Relaxed structures from a DFT study of Rh on Mo's site at the coherent twin boundary on (112) in Mo (Im-3m)

They can include metastable forms and reference structures, such as a clean host or a free molecule. Learned potentials proposed many of the starting structures, and made any amorphous part.

A guest at one site (Mo167Rh), relaxed in r2SCAN with the slip held:
168
Lattice="0 -8.9119 0 8.1861 4.4559 0 0 0 36.1514" pbc="T T T"
Mo 0.905 -6.684 1.237
Mo 3.635 -6.684 1.239
Mo 0.905 -2.228 1.239
Mo 3.633 -2.228 1.238
Mo 6.365 -2.228 1.24
Mo 6.364 2.228 1.241
Mo 2.727 -4.456 2.524
Mo 5.452 -4.455 2.525
Mo 2.727 0 2.524
Mo 5.452 -0.001 2.525
Mo 8.185 0 2.526
Mo 8.185 4.455 2.526
Mo 1.821 -6.684 3.824
Mo 1.823 -2.228 3.816
Mo 4.552 -2.228 3.813
Mo 7.273 -2.228 3.803
Mo 4.549 2.228 3.828
Mo 7.279 2.228 3.813
Mo 0.918 -4.461 5.096
Mo 3.646 -4.46 5.099
Mo 6.382 -4.452 5.095
Mo 0.918 0.005 5.096
Mo 3.646 0.004 5.099
Mo 6.382 -0.004 5.095
Mo 0.004 -6.684 6.378
Mo 2.715 -6.684 6.398
Mo 0.003 -2.228 6.381
Mo 2.728 -2.228 6.367
Mo 5.455 -2.228 6.387
Mo 5.469 2.228 6.391
Mo 1.833 -4.46 7.645
Mo 4.555 -4.462 7.626
Mo 7.3 -4.439 7.648
Mo 1.833 0.005 7.645
Mo 4.555 0.006 7.626
Mo 7.3 -0.017 7.648
Rh 0.838 -6.684 8.986
Mo 3.668 -6.684 8.986
Mo 0.923 -2.228 8.986
Mo 3.627 -2.228 8.986
Mo 6.27 -2.228 8.986
Mo 6.384 2.228 8.986
Mo 1.833 -4.46 10.327
Mo 4.555 -4.462 10.346
Mo 7.3 -4.439 10.324
Mo 1.833 0.005 10.327
Mo 4.555 0.006 10.346
Mo 7.3 -0.017 10.324
Mo 0.004 -6.684 11.594
Mo 2.715 -6.684 11.574
Mo 0.003 -2.228 11.591
Mo 2.728 -2.228 11.605
Mo 5.455 -2.228 11.585
Mo 5.469 2.228 11.581
Mo 0.918 -4.461 12.876
Mo 3.646 -4.46 12.873
Mo 6.382 -4.452 12.877
Mo 0.918 0.005 12.876
Mo 3.646 0.004 12.873
Mo 6.382 -0.004 12.877
Mo 1.821 -6.684 14.148
Mo 4.549 2.228 14.144
Mo 1.823 -2.228 14.156
Mo 4.552 -2.228 14.159
Mo 7.273 -2.228 14.169
Mo 7.279 2.228 14.158
Mo 2.727 -4.456 15.448
Mo 5.452 -4.455 15.447
Mo 2.727 0 15.448
Mo 5.452 -0.001 15.447
Mo 8.185 0 15.446
Mo 8.185 4.455 15.446
Mo 0.905 -6.684 16.735
Mo 3.635 -6.684 16.733
Mo 0.905 -2.228 16.733
Mo 3.633 -2.228 16.734
Mo 6.365 -2.228 16.732
Mo 6.364 2.228 16.731
Mo 1.816 -4.456 18.018
Mo 4.546 -4.456 18.019
Mo 7.273 -4.457 18.02
Mo 1.816 0 18.018
Mo 4.546 0 18.019
Mo 7.273 0.001 18.02
Mo 2.726 -6.684 19.304
Mo 2.725 -2.228 19.305
Mo 5.454 -2.228 19.304
Mo 8.184 -2.228 19.303
Mo 5.454 2.228 19.305
Mo 8.183 2.228 19.305
Mo 0.908 -4.456 20.592
Mo 3.636 -4.456 20.592
Mo 6.365 -4.456 20.592
Mo 0.908 0 20.592
Mo 3.636 0 20.592
Mo 6.365 0 20.592
Mo 1.812 -6.684 21.883
Mo 1.812 -2.228 21.883
Mo 4.541 -2.228 21.882
Mo 7.269 -2.228 21.884
Mo 4.541 2.228 21.882
Mo 7.269 2.228 21.883
Mo 2.718 -4.456 23.162
Mo 5.447 -4.456 23.163
Mo 8.176 -4.456 23.163
Mo 2.718 0 23.162
Mo 5.447 0 23.163
Mo 8.176 0 23.163
Mo 0.916 -2.228 24.45
Mo 6.374 2.228 24.45
Mo 0.917 -6.684 24.45
Mo 3.645 -6.684 24.451
Mo 3.645 -2.228 24.451
Mo 6.374 -2.228 24.45
Mo 1.817 -4.456 25.705
Mo 4.546 -4.456 25.704
Mo 7.275 -4.456 25.705
Mo 1.817 0 25.705
Mo 4.546 0 25.704
Mo 7.275 0 25.705
Mo 0.019 -6.684 27.062
Mo 2.75 -6.684 27.062
Mo 0.02 -2.228 27.062
Mo 2.75 -2.228 27.062
Mo 5.477 -2.228 27.062
Mo 5.477 2.228 27.062
Mo 1.817 -4.456 28.418
Mo 4.546 -4.456 28.42
Mo 7.275 -4.456 28.418
Mo 1.817 0 28.418
Mo 4.546 0 28.42
Mo 7.275 0 28.418
Mo 0.917 -6.684 29.673
Mo 3.645 -6.684 29.673
Mo 0.916 -2.228 29.674
Mo 3.645 -2.228 29.672
Mo 6.374 -2.228 29.673
Mo 6.374 2.228 29.673
Mo 2.718 -4.456 30.961
Mo 5.447 -4.456 30.96
Mo 8.176 -4.456 30.96
Mo 2.718 0 30.961
Mo 5.447 0 30.96
Mo 8.176 0 30.96
Mo 1.812 -6.684 32.241
Mo 1.812 -2.228 32.24
Mo 4.541 -2.228 32.241
Mo 7.269 -2.228 32.24
Mo 4.541 2.228 32.241
Mo 7.269 2.228 32.24
Mo 0.908 -4.456 33.532
Mo 3.636 -4.456 33.531
Mo 6.365 -4.456 33.532
Mo 0.908 0 33.532
Mo 3.636 0 33.531
Mo 6.365 0 33.532
Mo 2.726 -6.684 34.819
Mo 2.725 -2.228 34.818
Mo 5.454 -2.228 34.82
Mo 8.184 -2.228 34.82
Mo 5.454 2.228 34.819
Mo 8.183 2.228 34.819
Mo 1.816 -4.456 36.106
Mo 4.546 -4.456 36.105
Mo 7.273 -4.457 36.103
Mo 1.816 0 36.106
Mo 4.546 0 36.105
Mo 7.273 0.001 36.103

A guest at one site (Mo167Rh), relaxed in r2SCAN with the slip held:
168
Lattice="0 -8.9119 0 8.1861 4.4559 0 0 0 36.1514" pbc="T T T"
Mo 0.906 -6.683 1.24
Mo 3.634 -6.684 1.239
Mo 0.906 -2.229 1.24
Mo 3.634 -2.228 1.239
Mo 6.362 -2.229 1.239
Mo 6.362 2.229 1.239
Mo 2.727 -4.456 2.527
Mo 5.459 -4.456 2.524
Mo 8.181 -4.456 2.521
Mo 2.729 0 2.524
Mo 5.449 0 2.537
Mo 8.182 0 2.523
Mo 1.826 -6.686 3.82
Mo 1.826 -2.226 3.82
Mo 4.559 -2.224 3.82
Mo 7.285 -2.226 3.816
Mo 4.559 2.224 3.82
Mo 7.285 2.226 3.816
Mo 0.927 -4.456 5.094
Mo 3.666 -4.456 5.079
Mo 6.382 -4.456 5.106
Mo 0.913 0 5.061
Mo 3.635 0 5.121
Mo 6.403 0 5.11
Mo 0.028 -6.724 6.401
Mo 2.75 -6.661 6.375
Mo 2.75 -2.251 6.375
Mo 0.028 -2.188 6.401
Mo 5.469 -2.224 6.38
Mo 5.469 2.224 6.38
Mo 1.835 -4.456 7.614
Mo 4.557 -4.456 7.65
Rh 1.886 0 7.59
Mo 4.614 0 7.639
Mo 7.324 0 7.643
Mo 7.271 -4.456 7.659
Mo 3.619 -6.728 8.95
Mo 3.619 -2.184 8.95
Mo 0.874 -6.681 9.011
Mo 0.874 -2.231 9.011
Mo 6.358 -2.228 8.993
Mo 6.358 2.228 8.993
Mo 1.826 -4.456 10.317
Mo 4.532 -4.456 10.335
Mo 1.801 0 10.269
Mo 4.562 0 10.35
Mo 7.268 0 10.346
Mo 7.272 -4.456 10.362
Mo 2.717 -6.698 11.588
Mo 2.717 -2.214 11.588
Mo 5.439 -2.228 11.595
Mo 8.182 -2.227 11.584
Mo 5.439 2.228 11.595
Mo 8.182 2.227 11.584
Mo 0.918 -4.456 12.873
Mo 3.637 -4.456 12.874
Mo 6.366 -4.456 12.882
Mo 0.907 0 12.882
Mo 3.628 0 12.864
Mo 6.373 0 12.884
Mo 1.818 -6.684 14.155
Mo 1.818 -2.228 14.155
Mo 4.547 -2.228 14.159
Mo 7.275 -2.226 14.158
Mo 4.547 2.228 14.159
Mo 7.275 2.226 14.158
Mo 2.724 -4.456 15.446
Mo 5.451 -4.456 15.448
Mo 8.183 -4.456 15.447
Mo 2.724 0 15.448
Mo 5.449 0 15.445
Mo 8.184 0 15.449
Mo 0.907 -6.684 16.735
Mo 3.636 -6.684 16.734
Mo 0.907 -2.228 16.735
Mo 3.636 -2.228 16.734
Mo 6.366 -2.228 16.735
Mo 6.366 2.228 16.735
Mo 1.819 -4.456 18.021
Mo 4.547 -4.456 18.019
Mo 7.276 -4.456 18.02
Mo 1.819 0 18.019
Mo 4.548 0 18.02
Mo 7.276 0 18.019
Mo 0.002 -6.684 19.305
Mo 2.731 -6.684 19.304
Mo 0.002 -2.228 19.305
Mo 2.731 -2.228 19.304
Mo 5.459 -2.228 19.306
Mo 5.459 2.228 19.306
Mo 0.913 -4.456 20.592
Mo 3.642 -4.456 20.593
Mo 6.372 -4.456 20.592
Mo 0.914 0 20.593
Mo 3.642 0 20.591
Mo 6.372 0 20.593
Mo 1.819 -6.684 21.883
Mo 1.819 -2.228 21.883
Mo 4.548 -2.228 21.883
Mo 7.277 -2.228 21.883
Mo 4.548 2.228 21.883
Mo 7.277 2.228 21.883
Mo 2.726 -4.456 23.163
Mo 5.454 -4.456 23.163
Mo 8.183 -4.456 23.163
Mo 2.726 0 23.163
Mo 5.454 0 23.163
Mo 8.183 0 23.163
Mo 0.924 -6.684 24.451
Mo 3.653 -6.684 24.451
Mo 0.924 -2.228 24.451
Mo 3.653 -2.228 24.451
Mo 6.381 -2.228 24.451
Mo 6.381 2.228 24.451
Mo 1.826 -4.456 25.706
Mo 4.554 -4.456 25.705
Mo 7.283 -4.456 25.705
Mo 1.825 0 25.706
Mo 4.555 0 25.706
Mo 7.283 0 25.705
Mo 0.021 -6.684 27.061
Mo 2.749 -6.684 27.061
Mo 0.021 -2.228 27.061
Mo 2.749 -2.228 27.061
Mo 5.48 -2.228 27.062
Mo 5.48 2.228 27.062
Mo 1.809 -4.456 28.419
Mo 4.537 -4.456 28.42
Mo 7.266 -4.456 28.418
Mo 1.809 0 28.42
Mo 4.537 0 28.419
Mo 7.266 0 28.42
Mo 0.909 -6.684 29.672
Mo 3.638 -6.684 29.673
Mo 0.909 -2.228 29.672
Mo 3.638 -2.228 29.673
Mo 6.366 -2.228 29.672
Mo 6.366 2.228 29.672
Mo 2.709 -4.456 30.961
Mo 5.439 -4.456 30.96
Mo 8.167 -4.456 30.961
Mo 2.71 0 30.961
Mo 5.438 0 30.961
Mo 8.167 0 30.961
Mo 1.805 -6.684 32.24
Mo 1.805 -2.228 32.24
Mo 4.533 -2.228 32.241
Mo 7.262 -2.228 32.24
Mo 4.533 2.228 32.241
Mo 7.262 2.228 32.24
Mo 0.9 -4.456 33.532
Mo 3.629 -4.456 33.53
Mo 6.358 -4.456 33.533
Mo 0.901 0 33.531
Mo 3.629 0 33.532
Mo 6.357 0 33.532
Mo 2.72 -6.684 34.82
Mo 2.72 -2.228 34.82
Mo 5.448 -2.228 34.819
Mo 8.177 -2.227 34.817
Mo 5.448 2.228 34.819
Mo 8.177 2.227 34.817
Mo 1.812 -4.456 36.103
Mo 4.538 -4.456 36.105
Mo 7.27 -4.456 36.104
Mo 1.812 0 36.106
Mo 4.542 0 36.104
Mo 7.268 0 36.107

A guest at one site (Mo167Rh), relaxed in r2SCAN with the slip held:
168
Lattice="0 -8.9119 0 8.1861 4.4559 0 0 0 36.1514" pbc="T T T"
Mo 0.911 -6.684 1.237
Mo 0.909 -2.228 1.239
Mo 3.64 -2.228 1.237
Mo 6.362 -2.228 1.232
Mo 6.366 2.228 1.236
Mo 3.63 -6.684 1.251
Mo 0 -8.91 2.526
Mo 0 -4.457 2.526
Mo 2.731 -4.46 2.525
Mo 5.457 -4.457 2.523
Mo 2.731 0.004 2.525
Mo 5.457 0.001 2.523
Mo 1.799 -6.684 3.846
Mo 1.834 -2.228 3.805
Mo 4.554 -2.228 3.819
Mo 7.272 -2.228 3.779
Mo 4.573 2.228 3.827
Mo 7.28 2.228 3.812
Mo 3.653 -4.464 5.09
Mo 0.931 -4.422 5.077
Mo 6.404 -4.423 5.11
Mo 0.931 -0.034 5.077
Mo 3.653 0.008 5.09
Mo 6.404 -0.033 5.11
Rh 0.027 -6.684 6.383
Mo 2.756 -6.684 6.371
Mo 2.711 -2.228 6.385
Mo 5.423 -2.228 6.374
Mo 5.474 2.228 6.384
Mo 8.175 2.228 6.376
Mo 1.794 -4.486 7.603
Mo 4.555 -4.454 7.627
Mo 1.794 0.03 7.603
Mo 4.555 -0.002 7.627
Mo 7.269 -4.468 7.657
Mo 7.269 0.012 7.657
Mo 0.917 -6.684 9.021
Mo 3.633 -6.684 8.977
Mo 0.89 -2.228 8.976
Mo 3.61 -2.228 8.977
Mo 6.367 -2.228 8.957
Mo 6.341 2.228 9
Mo 1.82 -4.466 10.323
Mo 4.548 -4.452 10.337
Mo 7.272 -4.46 10.337
Mo 1.82 0.01 10.323
Mo 4.548 -0.004 10.337
Mo 7.272 0.004 10.337
Mo 2.728 -6.684 11.601
Mo 2.718 -2.228 11.591
Mo 5.452 -2.228 11.59
Mo 8.178 -2.228 11.579
Mo 5.448 2.228 11.6
Mo 8.184 2.228 11.588
Mo 0.917 -4.457 12.877
Mo 3.645 -4.453 12.874
Mo 6.376 -4.455 12.879
Mo 0.917 0.001 12.877
Mo 3.645 -0.003 12.874
Mo 6.376 -0.001 12.879
Mo 1.822 -6.684 14.155
Mo 1.824 -2.228 14.157
Mo 4.552 -2.228 14.157
Mo 7.28 -2.228 14.158
Mo 4.553 2.228 14.163
Mo 7.282 2.228 14.159
Mo -0.001 -4.456 15.449
Mo 2.727 -4.455 15.448
Mo 5.455 -4.456 15.447
Mo -0.001 0 15.449
Mo 2.727 -0.001 15.448
Mo 5.455 0 15.447
Mo 0.909 -6.684 16.736
Mo 3.638 -6.684 16.735
Mo 0.909 -2.228 16.735
Mo 3.638 -2.228 16.735
Mo 6.367 -2.228 16.736
Mo 6.367 2.228 16.737
Mo 1.819 -4.456 18.02
Mo 4.548 -4.456 18.021
Mo 7.276 -4.456 18.02
Mo 1.819 0 18.02
Mo 4.548 0 18.021
Mo 7.276 0 18.02
Mo 0.001 -6.684 19.305
Mo 2.73 -6.684 19.306
Mo 0.001 -2.228 19.306
Mo 2.73 -2.228 19.305
Mo 5.458 -2.228 19.307
Mo 5.458 2.228 19.306
Mo 0.911 -4.456 20.593
Mo 3.64 -4.456 20.593
Mo 6.369 -4.456 20.593
Mo 0.911 0 20.593
Mo 3.64 0 20.593
Mo 6.369 0 20.593
Mo 1.815 -6.684 21.884
Mo 1.816 -2.228 21.884
Mo 4.544 -2.228 21.883
Mo 7.273 -2.228 21.884
Mo 4.544 2.228 21.884
Mo 7.273 2.228 21.884
Mo 2.721 -4.456 23.163
Mo 5.449 -4.456 23.164
Mo 8.178 -4.456 23.164
Mo 2.721 0 23.163
Mo 5.449 0 23.164
Mo 8.178 0 23.164
Mo 0.918 -6.684 24.451
Mo 3.646 -6.684 24.451
Mo 0.917 -2.228 24.451
Mo 3.646 -2.228 24.451
Mo 6.375 -2.228 24.451
Mo 6.375 2.228 24.451
Mo 1.817 -4.456 25.706
Mo 4.545 -4.456 25.705
Mo 7.274 -4.456 25.706
Mo 1.817 0 25.706
Mo 4.545 0 25.705
Mo 7.274 0 25.706
Mo 0.012 -6.684 27.062
Mo 2.741 -6.684 27.062
Mo 0.012 -2.228 27.063
Mo 2.741 -2.228 27.061
Mo 5.47 -2.228 27.063
Mo 5.47 2.228 27.063
Mo 1.813 -4.456 28.42
Mo 4.542 -4.456 28.419
Mo 7.27 -4.456 28.42
Mo 1.813 0 28.42
Mo 4.542 0 28.419
Mo 7.27 0 28.42
Mo 0.915 -6.684 29.674
Mo 3.643 -6.684 29.674
Mo 0.914 -2.228 29.674
Mo 3.642 -2.228 29.674
Mo 6.372 -2.228 29.673
Mo 6.371 2.228 29.674
Mo 2.718 -4.456 30.962
Mo 5.445 -4.456 30.961
Mo 8.175 -4.456 30.961
Mo 2.718 0 30.962
Mo 5.445 0 30.961
Mo 8.175 0 30.961
Mo 1.813 -6.684 32.241
Mo 1.811 -2.228 32.24
Mo 4.542 -2.228 32.242
Mo 7.27 -2.228 32.241
Mo 4.541 2.228 32.242
Mo 7.269 2.228 32.241
Mo 0.909 -4.456 33.533
Mo 3.637 -4.455 33.532
Mo 6.367 -4.458 33.53
Mo 0.909 0 33.533
Mo 3.637 0 33.532
Mo 6.367 0.002 33.53
Mo 2.729 -6.684 34.82
Mo 0 -2.228 34.818
Mo 2.727 -2.228 34.821
Mo 5.458 -2.228 34.819
Mo 8.185 -2.228 34.82
Mo 5.455 2.228 34.822
Mo 1.821 -4.457 36.104
Mo 4.549 -4.455 36.103
Mo 7.277 -4.457 36.106
Mo 1.821 0.001 36.104
Mo 4.549 -0.001 36.103
Mo 7.277 0.001 36.106

A guest at one site (Mo167Rh), relaxed in r2SCAN with the slip held:
168
Lattice="0 -8.9119 0 8.1861 4.4559 0 0 0 36.1514" pbc="T T T"
Rh 0.909 -6.684 1.232
Mo 3.674 -6.684 1.235
Mo 0.91 -2.228 1.234
Mo 3.629 -2.228 1.235
Mo 6.331 -2.228 1.234
Mo 6.376 2.228 1.231
Mo 2.702 -4.491 2.498
Mo 5.46 -4.453 2.518
Mo 2.702 0.035 2.498
Mo 5.46 -0.003 2.518
Mo 8.173 0.03 2.535
Mo 8.173 4.425 2.535
Mo 1.832 -6.684 3.843
Mo 1.826 -2.228 3.809
Mo 4.531 -2.228 3.794
Mo 7.307 -2.228 3.771
Mo 4.552 2.228 3.805
Mo 7.272 2.228 3.818
Mo 0.917 -4.457 5.083
Mo 3.647 -4.454 5.084
Mo 6.373 -4.452 5.084
Mo 0.917 0.001 5.083
Mo 3.647 -0.002 5.084
Mo 6.373 -0.003 5.084
Mo 2.723 -6.684 6.383
Mo 2.721 -2.228 6.373
Mo 5.461 -2.228 6.355
Mo 8.175 -2.228 6.373
Mo 5.447 2.228 6.371
Mo 8.18 2.228 6.37
Mo 1.821 -4.455 7.623
Mo 4.549 -4.455 7.626
Mo 7.278 -4.457 7.627
Mo 1.821 -0.001 7.623
Mo 4.549 -0.001 7.626
Mo 7.278 0.001 7.627
Mo 0.897 -6.684 8.984
Mo 3.626 -6.684 8.976
Mo 0.901 -2.228 8.986
Mo 3.63 -2.228 8.979
Mo 6.355 -2.228 8.981
Mo 6.359 2.228 8.981
Mo 1.825 -4.455 10.339
Mo 4.554 -4.456 10.339
Mo 7.281 -4.455 10.34
Mo 1.825 -0.001 10.339
Mo 4.554 0 10.339
Mo 7.281 -0.001 10.34
Mo 2.722 -6.684 11.593
Mo 2.724 -2.228 11.594
Mo 5.451 -2.228 11.592
Mo 8.18 -2.228 11.594
Mo 5.451 2.228 11.592
Mo 8.18 2.228 11.593
Mo 0.919 -4.456 12.88
Mo 3.648 -4.456 12.88
Mo 6.377 -4.456 12.881
Mo 0.919 0 12.88
Mo 3.648 0 12.88
Mo 6.377 0 12.881
Mo 1.824 -6.684 14.16
Mo 1.824 -2.228 14.16
Mo 4.553 -2.228 14.16
Mo 7.281 -2.228 14.16
Mo 4.552 2.228 14.16
Mo 7.281 2.228 14.16
Mo 2.727 -4.456 15.451
Mo 5.456 -4.456 15.451
Mo 8.185 -4.456 15.452
Mo 2.727 0 15.451
Mo 5.456 0 15.451
Mo 8.185 0 15.452
Mo 0.908 -6.684 16.738
Mo 3.637 -6.684 16.738
Mo 0.908 -2.228 16.738
Mo 3.637 -2.228 16.738
Mo 6.366 -2.228 16.738
Mo 6.366 2.228 16.738
Mo 1.819 -4.456 18.023
Mo 4.547 -4.456 18.023
Mo 7.276 -4.456 18.023
Mo 1.819 0 18.023
Mo 4.547 0 18.023
Mo 7.276 0 18.023
Mo 0 -6.684 19.308
Mo 2.729 -6.684 19.308
Mo 0.001 -2.228 19.308
Mo 2.729 -2.228 19.308
Mo 5.457 -2.228 19.308
Mo 5.458 2.228 19.308
Mo 0.91 -4.456 20.595
Mo 3.639 -4.456 20.595
Mo 6.368 -4.456 20.595
Mo 0.91 0 20.595
Mo 3.639 0 20.595
Mo 6.368 0 20.595
Mo 1.814 -6.684 21.886
Mo 1.814 -2.228 21.886
Mo 4.543 -2.228 21.886
Mo 7.271 -2.228 21.886
Mo 4.543 2.228 21.886
Mo 7.271 2.228 21.886
Mo 2.719 -4.456 23.166
Mo 5.448 -4.456 23.165
Mo 8.177 -4.456 23.165
Mo 2.719 0 23.166
Mo 5.448 0 23.165
Mo 8.177 0 23.165
Mo 0.915 -6.684 24.453
Mo 3.645 -6.684 24.453
Mo 0.915 -2.228 24.453
Mo 3.644 -2.228 24.453
Mo 6.374 -2.228 24.453
Mo 6.373 2.228 24.453
Mo 1.815 -4.456 25.708
Mo 4.545 -4.456 25.706
Mo 7.272 -4.456 25.707
Mo 1.815 0 25.708
Mo 4.545 0 25.706
Mo 7.272 0 25.707
Mo 0.011 -6.684 27.065
Mo 2.739 -6.684 27.063
Mo 0.01 -2.228 27.065
Mo 2.739 -2.228 27.063
Mo 5.468 -2.228 27.064
Mo 5.468 2.228 27.064
Mo 1.814 -4.456 28.423
Mo 4.542 -4.456 28.42
Mo 7.271 -4.457 28.418
Mo 1.814 0 28.423
Mo 4.542 0 28.42
Mo 7.271 0.001 28.418
Mo 0.916 -6.684 29.675
Mo 3.646 -6.684 29.677
Mo 0.916 -2.228 29.674
Mo 3.643 -2.228 29.675
Mo 6.374 -2.228 29.678
Mo 6.371 2.228 29.68
Mo 2.721 -4.456 30.963
Mo 5.449 -4.456 30.962
Mo 8.178 -4.457 30.965
Mo 2.721 0 30.963
Mo 5.449 0 30.962
Mo 8.178 0.001 30.965
Mo 1.816 -6.684 32.241
Mo 1.815 -2.228 32.244
Mo 4.547 -2.228 32.244
Mo 7.269 -2.228 32.234
Mo 7.273 2.228 32.24
Mo 4.535 2.228 32.257
Mo 0.912 -4.457 33.535
Mo 3.643 -4.46 33.534
Mo 6.37 -4.458 33.533
Mo 0.912 0.002 33.535
Mo 3.643 0.004 33.534
Mo 6.37 0.002 33.533
Mo -0.001 -2.228 34.818
Mo 2.739 -2.228 34.808
Mo 5.46 -2.228 34.822
Mo 8.18 -2.228 34.784
Mo 5.48 2.228 34.832
Mo 2.704 -6.684 34.858
Mo 4.547 -4.459 36.102
Mo 1.832 -4.426 36.085
Mo 7.305 -4.42 36.122
Mo 1.832 -0.03 36.085
Mo 4.547 0.004 36.102
Mo 7.305 -0.036 36.122

A guest at one site (Mo167Rh), relaxed in r2SCAN with the slip held:
168
Lattice="0 -8.9119 0 8.1861 4.4559 0 0 0 36.1514" pbc="T T T"
Mo 0.895 -6.654 1.248
Mo 3.61 -6.72 1.211
Mo 0.895 -2.258 1.248
Mo 3.61 -2.192 1.211
Mo 6.369 -2.231 1.23
Mo 6.369 2.231 1.23
Mo 2.728 -4.456 2.517
Mo 5.435 -4.456 2.503
Mo 0.023 0 2.479
Mo 5.454 0 2.512
Mo 8.175 0 2.529
Mo 2.732 0 2.553
Mo 1.823 -6.686 3.804
Mo 1.823 -2.226 3.804
Mo 4.551 -2.229 3.805
Mo 7.277 -2.23 3.805
Mo 4.551 2.229 3.805
Mo 7.277 2.23 3.805
Mo 0.919 -4.456 5.083
Mo 3.647 -4.456 5.087
Mo 6.383 -4.456 5.071
Mo 0.914 0 5.085
Mo 3.652 0 5.093
Mo 6.371 0 5.085
Mo 2.72 -6.684 6.37
Mo 2.72 -2.228 6.37
Mo 5.45 -2.228 6.374
Mo 8.177 -2.228 6.372
Mo 5.45 2.228 6.374
Mo 8.177 2.228 6.372
Mo 1.824 -4.456 7.628
Mo 4.553 -4.456 7.622
Mo 7.279 -4.456 7.624
Mo 1.822 0 7.624
Mo 4.55 0 7.628
Mo 7.283 0 7.625
Mo 0.899 -6.685 8.982
Mo 3.629 -6.682 8.985
Mo 0.899 -2.227 8.982
Mo 3.629 -2.23 8.985
Mo 6.357 -2.227 8.983
Mo 6.357 2.227 8.983
Mo 1.825 -4.456 10.342
Mo 4.554 -4.456 10.339
Mo 7.283 -4.456 10.34
Mo 1.826 0 10.339
Mo 4.554 0 10.342
Mo 7.283 0 10.34
Mo 2.724 -6.684 11.594
Mo 2.724 -2.228 11.594
Mo 5.452 -2.229 11.595
Mo 8.181 -2.228 11.594
Mo 5.452 2.229 11.595
Mo 8.181 2.228 11.594
Mo 0.92 -4.456 12.882
Mo 3.649 -4.456 12.882
Mo 6.378 -4.456 12.881
Mo 0.92 0 12.881
Mo 3.648 0 12.882
Mo 6.378 0 12.882
Mo 1.824 -6.684 14.161
Mo 1.824 -2.228 14.161
Mo 4.553 -2.228 14.161
Mo 7.282 -2.228 14.161
Mo 4.553 2.228 14.161
Mo 7.282 2.228 14.161
Mo -0.001 -4.456 15.452
Mo 2.728 -4.456 15.452
Mo 5.457 -4.456 15.453
Mo -0.001 0 15.452
Mo 2.728 0 15.452
Mo 5.457 0 15.452
Mo 0.909 -6.684 16.739
Mo 3.638 -6.684 16.739
Mo 0.909 -2.228 16.739
Mo 3.638 -2.228 16.739
Mo 6.366 -2.228 16.739
Mo 6.366 2.228 16.739
Mo 1.819 -4.456 18.024
Mo 4.548 -4.456 18.024
Mo 7.277 -4.456 18.024
Mo 1.819 0 18.024
Mo 4.548 0 18.024
Mo 7.277 0 18.024
Mo 0 -6.684 19.309
Mo 2.729 -6.684 19.308
Mo 0 -2.228 19.309
Mo 2.729 -2.228 19.308
Mo 5.458 -2.228 19.309
Mo 5.458 2.228 19.309
Mo 0.91 -4.456 20.595
Mo 3.639 -4.456 20.596
Mo 6.368 -4.456 20.596
Mo 0.91 0 20.595
Mo 3.639 0 20.595
Mo 6.368 0 20.595
Mo 1.814 -6.684 21.887
Mo 1.814 -2.228 21.887
Mo 4.542 -2.228 21.886
Mo 7.271 -2.228 21.887
Mo 4.542 2.228 21.886
Mo 7.271 2.228 21.887
Mo 2.718 -4.456 23.166
Mo 5.447 -4.456 23.166
Mo 8.176 -4.456 23.166
Mo 2.718 0 23.166
Mo 5.447 0 23.166
Mo 8.176 0 23.166
Mo 0.915 -6.684 24.454
Mo 3.643 -6.684 24.454
Mo 0.915 -2.228 24.454
Mo 3.643 -2.228 24.454
Mo 6.372 -2.227 24.453
Mo 6.372 2.227 24.453
Mo 1.813 -4.456 25.706
Mo 4.542 -4.456 25.708
Mo 7.27 -4.456 25.706
Mo 1.812 0 25.708
Mo 4.542 0 25.708
Mo 7.27 0 25.709
Mo 0.01 -6.682 27.062
Mo 2.739 -6.685 27.065
Mo 0.01 -2.23 27.062
Mo 2.739 -2.227 27.065
Mo 5.467 -2.229 27.065
Mo 5.467 2.229 27.065
Mo 1.814 -4.456 28.419
Mo 4.541 -4.456 28.422
Mo 7.274 -4.456 28.42
Mo 1.817 0 28.423
Mo 4.545 0 28.424
Mo 7.272 0 28.426
Mo 0.918 -6.684 29.678
Mo 3.647 -6.684 29.676
Mo 0.918 -2.228 29.678
Mo 3.647 -2.228 29.676
Mo 6.375 -2.228 29.674
Mo 6.375 2.228 29.674
Mo 2.719 -4.456 30.965
Mo 5.453 -4.456 30.962
Mo 8.172 -4.456 30.955
Mo 2.724 0 30.963
Mo 5.441 0 30.977
Mo 8.177 0 30.96
Mo 1.816 -6.686 32.243
Mo 1.816 -2.226 32.243
Mo 4.547 -2.226 32.242
Mo 7.274 -2.227 32.242
Mo 4.547 2.226 32.242
Mo 7.274 2.227 32.242
Mo 0.91 -4.456 33.531
Mo 3.649 -4.456 33.519
Mo 6.37 -4.456 33.536
Mo 0.906 0 33.495
Mo 6.389 0 33.545
Mo 3.615 0 33.568
Mo 0.028 -6.72 34.837
Mo 2.743 -6.654 34.8
Mo 2.743 -2.258 34.8
Mo 0.028 -2.192 34.837
Mo 5.456 -2.224 34.817
Mo 5.456 2.224 34.817
Mo 1.819 -4.456 36.1
Mo 4.538 -4.456 36.102
Mo 7.242 -4.456 36.098
Rh 1.819 0 36.1
Mo 4.582 0 36.101
Mo 7.286 0 36.098
